Relaxed structures: P42/nmc HfO2(101) on Fd-3m Ge(111)

2 cells of HfO2(101) on 3 of Ge(111), with [1-1-1] along [1-21]; the film is strained by −2.8% and −4.2% in the plane and +7.3% along its normal. The learned potential PET-MAD placed the film on the substrate, for up to three pairs of terminations. DFT then relaxed up to 6 Å on each side of the interface, with the rest of the substrate held and the rest of the film rigid, and the same atoms of each slab alone.

The interface (42 Ge, 3 H, 28 Hf and 56 O atoms), relaxed in r2SCAN+rVV10:
129
Lattice="0 6.9296 0 -6.0012 -3.4648 0 0 0 60.48" pbc="T T F"
H -5.991 1.156 7.703
H -1.99 1.156 7.703
H -3.99 4.621 7.703
Ge -5.992 1.157 9.244
Ge -1.992 1.157 9.244
Ge -3.992 4.622 9.244
Ge -5.993 -1.153 10.024
Ge -3.993 2.312 10.024
Ge -1.992 5.776 10.024
Ge -5.994 -1.154 12.468
Ge -3.993 2.311 12.468
Ge -1.993 5.775 12.468
Ge -3.994 0.001 13.291
Ge -5.994 3.465 13.291
Ge -1.993 3.465 13.291
Ge -4.001 0 15.74
Ge 0 0 15.74
Ge -2 3.465 15.74
Ge -4.001 -2.31 16.556
Ge -2 1.155 16.556
Ge 0 4.62 16.556
Ge -4.001 -2.31 19.006
Ge -2 1.155 19.006
Ge 0 4.62 19.006
Ge -2 -1.155 19.823
Ge -4.001 2.31 19.823
Ge 0 2.31 19.823
Ge -2 -1.155 22.273
Ge -4.001 2.31 22.273
Ge 0 2.31 22.273
Ge -4.001 0 23.09
Ge 0 0 23.09
Ge -2 3.465 23.09
Ge -0.02 0.013 25.542
Ge -2.008 3.45 25.539
Ge -3.99 -0.014 25.558
Ge -0.006 4.625 26.294
Ge -2.007 1.156 26.422
Ge -4 4.593 26.353
Ge -0.052 4.593 28.731
Ge -4.044 -2.307 28.808
Ge -1.957 1.162 28.921
Ge -4.067 2.273 29.616
Ge -2.021 5.73 29.582
Ge -5.946 -1.1 29.704
O -4.281 2.018 31.49
O -1.489 3.49 31.927
O -4.156 -2.01 32.031
O -1.148 -0.123 32.19
Hf -5.318 -0.183 32.306
Hf -2.175 1.666 32.834
Hf -2.281 5.177 32.763
Hf -5.24 3.416 32.9
O -3.475 0.127 33.152
O -0.208 1.861 33.413
O -5.989 1.423 33.571
O -3.252 3.163 33.738
O -2.282 5.289 34.865
O -5.387 3.485 34.984
O -2.075 1.338 35.127
O -5.08 -0.338 35.422
Hf -0.148 4.969 35.636
Hf -3.2 3.267 35.755
Hf -3.183 -0.16 36.082
Hf -0.213 1.588 36.071
O -1.314 3.433 36.445
O -4.247 1.717 36.485
O -4.039 -2.146 36.858
O -1.071 -0.428 36.864
O -3.248 -0.081 38.149
O -0.247 1.651 38.149
O -3.027 2.994 38.491
O -0.026 4.726 38.491
Hf -4.104 -2.065 38.938
Hf -1.103 -0.332 38.938
Hf -4.148 1.471 39.244
Hf -1.147 3.204 39.244
O -5.226 3.343 39.692
O -2.225 5.076 39.692
O -5.003 -0.511 40.034
O -2.003 1.221 40.034
O -4.219 1.601 41.295
O -1.218 3.333 41.295
O -3.998 -2.253 41.638
O -0.997 -0.521 41.638
Hf -5.075 -0.383 42.085
Hf -2.074 1.35 42.085
Hf -5.119 3.154 42.39
Hf -2.119 4.886 42.39
O -3.197 -0.172 42.839
O -0.196 1.561 42.839
O -5.975 1.171 43.18
O -2.974 2.904 43.18
O -5.19 3.283 44.442
O -2.19 5.015 44.442
O -4.969 -0.571 44.784
O -1.968 1.161 44.784
Hf -3.045 3.032 45.231
Hf -0.045 4.764 45.231
Hf -3.09 -0.362 45.537
Hf -0.089 1.371 45.537
O -4.168 1.51 45.985
O -1.167 3.243 45.985
O -3.945 4.586 46.327
O -0.945 6.318 46.327
O -3.139 -0.273 47.605
O -0.139 1.459 47.605
O -5.901 1.044 47.966
O -2.9 2.776 47.966
Hf -3.984 -2.274 48.404
Hf -0.983 -0.541 48.404
Hf -4.019 1.247 48.733
Hf -1.018 2.98 48.733
O -5.097 3.119 49.148
O -2.096 4.851 49.148
O -4.869 -0.742 49.544
O -1.869 0.991 49.544
O -4.058 1.317 50.793
O -1.058 3.049 50.793
O -3.84 4.413 51.115
O -0.84 6.145 51.115
Hf -4.931 -0.635 51.64
Hf -1.93 1.098 51.64
Hf -4.92 2.834 51.88
Hf -1.919 4.566 51.88
O -3.005 -0.502 52.459
O -0.004 1.231 52.459
O -5.858 0.956 52.699
O -2.857 2.689 52.699

The strained slab of P42/nmc HfO2(101) alone (28 Hf and 56 O atoms), relaxed in r2SCAN+rVV10:
84
Lattice="0 6.9296 0 -6.0012 -3.4648 0 0 0 34.56" pbc="T T F"
O -4.321 1.753 6.86
O -1.326 3.484 6.858
O -4.181 -1.964 6.987
O -1.192 -0.211 7.148
Hf -5.274 -0.075 7.503
Hf -2.223 1.569 7.9
Hf -5.23 3.366 7.875
Hf -2.272 5.075 7.874
O -3.414 -0.016 8.459
O -0.252 1.811 8.459
O -3.173 3.222 8.724
O -0.107 4.84 8.723
O -5.35 3.45 9.975
O -2.283 5.22 9.976
O -2.097 1.355 10.168
O -5.114 -0.35 10.475
Hf -3.197 3.26 10.785
Hf -0.171 4.949 10.774
Hf -3.208 -0.174 11.074
Hf -0.218 1.553 11.073
O -4.25 1.709 11.527
O -1.327 3.396 11.527
O -4.063 -2.168 11.88
O -1.075 -0.413 11.882
O -3.26 -0.093 13.161
O -0.259 1.639 13.161
O -3.039 2.982 13.503
O -0.038 4.715 13.503
Hf -4.116 -2.076 13.95
Hf -1.115 -0.344 13.95
Hf -4.16 1.46 14.256
Hf -1.159 3.192 14.256
O -5.238 3.332 14.704
O -2.238 5.064 14.704
O -5.016 -0.523 15.046
O -2.015 1.21 15.046
O -4.231 1.589 16.308
O -1.231 3.321 16.308
O -4.01 -2.265 16.65
O -1.009 -0.533 16.65
Hf -5.087 -0.394 17.097
Hf -2.086 1.338 17.097
Hf -5.131 3.142 17.402
Hf -2.131 4.874 17.402
O -3.209 -0.183 17.851
O -0.208 1.549 17.851
O -5.987 1.16 18.192
O -2.986 2.892 18.192
O -5.202 3.271 19.454
O -2.202 5.004 19.454
O -4.981 -0.583 19.797
O -1.98 1.149 19.797
Hf -3.058 3.02 20.243
Hf -0.057 4.753 20.243
Hf -3.102 -0.373 20.549
Hf -0.101 1.359 20.549
O -4.18 1.499 20.998
O -1.179 3.231 20.998
O -3.957 4.574 21.339
O -0.957 6.307 21.339
O -3.152 -0.285 22.617
O -0.151 1.448 22.617
O -5.913 1.032 22.979
O -2.912 2.765 22.979
Hf -3.996 -2.285 23.416
Hf -0.995 -0.553 23.416
Hf -4.031 1.236 23.745
Hf -1.03 2.968 23.745
O -5.109 3.107 24.161
O -2.108 4.84 24.161
O -4.881 -0.753 24.556
O -1.881 0.979 24.556
O -4.071 1.305 25.806
O -1.07 3.037 25.806
O -3.853 4.401 26.127
O -0.852 6.133 26.127
Hf -4.943 -0.646 26.652
Hf -1.942 1.086 26.652
Hf -4.932 2.822 26.892
Hf -1.931 4.555 26.892
O -3.017 -0.513 27.471
O -0.016 1.219 27.471
O -5.87 0.945 27.711
O -2.869 2.677 27.711
